Relaxed crystal structures

KCuZnTe2 (I-4m2), relaxed in r2SCAN+rVV10:
{"group": "I-4m2", "cell": {"a": 4.221, "c": 14.895}, "sites": [["K", "2a", 0, 0, 0], ["Cu", "2c", 0, 0.5, 0.25], ["Zn", "2d", 0, 0.5, 0.75], ["Te", "4e", 0, 0, 0.3602]]}

Cu6Zn3As4S12 (P1), relaxed in r2SCAN+rVV10:
{"group": "P1", "cell": {"a": 8.255, "b": 8.306, "c": 8.33, "alpha": 107.47, "beta": 107.49, "gamma": 107.14}, "sites": [["Cu", "1a", 0, 0, 0], ["Cu", "1a", 0.0602, 0.2248, 0.6995], ["Cu", "1a", 0.2094, 0.6873, 0.0852], ["Cu", "1a", 0.4622, 0.3816, 0.1748], ["Cu", "1a", 0.5928, 0.8349, 0.5426], ["Cu", "1a", 0.7554, 0.3194, 0.9482], ["Zn", "1a", 0.3697, 0.1428, 0.4819], ["Zn", "1a", 0.5282, 0.6241, 0.8555], ["Zn", "1a", 0.6985, 0.0903, 0.2416], ["As", "1a", 0.1381, 0.4864, 0.3977], ["As", "1a", 0.2704, 0.9077, 0.7584], ["As", "1a", 0.863, 0.5469, 0.6306], ["As", "1a", 0.9204, 0.7649, 0.3388], ["S", "1a", 0.112, 0.9011, 0.221], ["S", "1a", 0.2179, 0.1437, 0.9169], ["S", "1a", 0.2717, 0.3681, 0.6028], ["S", "1a", 0.3476, 0.5843, 0.2895], ["S", "1a", 0.4259, 0.8393, 0.9962], ["S", "1a", 0.5185, 0.0569, 0.7049], ["S", "1a", 0.5901, 0.2903, 0.3908], ["S", "1a", 0.6628, 0.5335, 0.079], ["S", "1a", 0.747, 0.7476, 0.7572], ["S", "1a", 0.808, 0.9749, 0.45], ["S", "1a", 0.913, 0.2184, 0.1417], ["S", "1a", 0.9603, 0.4342, 0.8363]]}
